Relaxed structures: F-43m NiMnSb(100) on Cmcm VB(010)

1 cell of NiMnSb(100) on 2 of VB(010), with [01-1] along [101]; the film is strained by +3.3% and +0.8% in the plane and −2.2% along its normal. The learned potential PET-MAD placed the film on the substrate, for up to three pairs of terminations. DFT then relaxed up to 6 Å on each side of the interface, with the rest of the substrate held and the rest of the film rigid, and the same atoms of each slab alone.

The interface (12 B, 4 Mn, 4 Ni, 4 Sb and 12 V atoms), relaxed in r2SCAN+rVV10:
36
Lattice="2.9552 3.0308 0 -2.9552 3.0308 0 0 0 35.84" pbc="T T F"
V -0.74 3.031 7.099
V 2.216 3.031 7.099
B 0.739 1.512 7.666
B 0.739 4.543 7.666
B -0.74 1.516 8.672
B -0.74 4.546 8.672
V -2.216 3.031 9.354
V 0.739 3.031 9.354
V -0.739 1.516 10.992
V -0.739 4.547 10.992
B -2.216 3.031 11.659
B 0.739 3.031 11.659
B -0.739 3.031 12.664
B 2.216 3.031 12.664
V 0.739 1.516 13.335
V 0.739 4.546 13.335
V -0.736 3.027 14.982
V 2.213 3.035 14.982
B 0.743 1.51 15.661
B 0.734 4.551 15.661
B -0.74 1.516 16.634
B -0.74 4.546 16.642
V -2.217 3.031 17.333
V 0.738 3.031 17.313
Ni -0.741 1.516 18.706
Sb -2.219 3.031 20.136
Mn 0.736 3.032 20.146
Ni -0.742 4.547 21.59
Mn -2.22 3.032 23.015
Sb 0.735 3.032 23.043
Ni -0.743 1.517 24.472
Sb -2.22 3.032 25.906
Mn 0.735 3.032 25.906
Ni -0.742 4.547 27.34
Mn -2.22 3.032 28.773
Sb 0.735 3.032 28.773

The strained slab of F-43m NiMnSb(100) alone (4 Mn, 4 Ni and 4 Sb atoms), relaxed in r2SCAN+rVV10:
12
Lattice="2.9552 3.0308 0 -2.9552 3.0308 0 0 0 23.04" pbc="T T F"
Ni -0.74 1.515 6.628
Sb -2.217 3.03 7.863
Mn 0.737 3.031 7.943
Ni -0.74 4.546 9.35
Mn -2.217 3.03 10.755
Sb 0.738 3.03 10.819
Ni -0.74 1.515 12.237
Sb -2.218 3.03 13.671
Mn 0.737 3.03 13.671
Ni -0.74 4.546 15.104
Mn -2.218 3.03 16.538
Sb 0.737 3.03 16.538

The interface (12 B, 4 Mn, 4 Ni, 4 Sb and 12 V atoms), relaxed in r2SCAN+rVV10:
36
Lattice="2.9552 3.0308 0 -2.9552 3.0308 0 0 0 35.84" pbc="T T F"
V -0.74 3.031 6.898
V 2.216 3.031 6.898
B 0.739 1.512 7.465
B 0.739 4.543 7.465
B -0.74 1.516 8.47
B -0.74 4.546 8.47
V -2.216 3.031 9.152
V 0.739 3.031 9.152
V -0.739 1.516 10.79
V -0.739 4.547 10.79
B -2.216 3.031 11.457
B 0.739 3.031 11.457
B -0.739 3.031 12.463
B 2.216 3.031 12.463
V 0.739 1.515 13.135
V 0.739 4.546 13.135
V -0.739 3.034 14.781
V 2.217 3.028 14.781
B 0.746 1.518 15.47
B 0.732 4.544 15.47
B -0.739 1.515 16.373
B -0.739 4.546 16.473
V -2.217 3.031 17.138
V 0.739 3.031 17.144
Mn -0.739 4.546 18.847
Sb -0.739 1.516 18.978
Ni 0.739 3.031 20.309
Mn -0.739 1.516 21.826
Sb -0.739 4.546 21.774
Ni -2.216 3.031 23.229
Sb -0.739 1.516 24.674
Mn -0.739 4.546 24.674
Ni 0.739 3.031 26.108
Mn -0.739 1.516 27.542
Sb -0.739 4.546 27.542
Ni -2.216 3.031 28.976

The strained slab of F-43m NiMnSb(100) alone (4 Mn, 4 Ni and 4 Sb atoms), relaxed in r2SCAN+rVV10:
12
Lattice="2.9552 3.0308 0 -2.9552 3.0308 0 0 0 23.04" pbc="T T F"
Sb -0.737 1.516 6.431
Mn -0.737 4.547 6.531
Ni 0.741 3.031 7.934
Mn -0.737 1.516 9.311
Sb -0.737 4.546 9.389
Ni -2.215 3.031 10.808
Sb -0.738 1.516 12.237
Mn -0.738 4.547 12.237
Ni 0.74 3.031 13.671
Mn -0.738 1.516 15.104
Sb -0.738 4.547 15.104
Ni -2.215 3.031 16.538
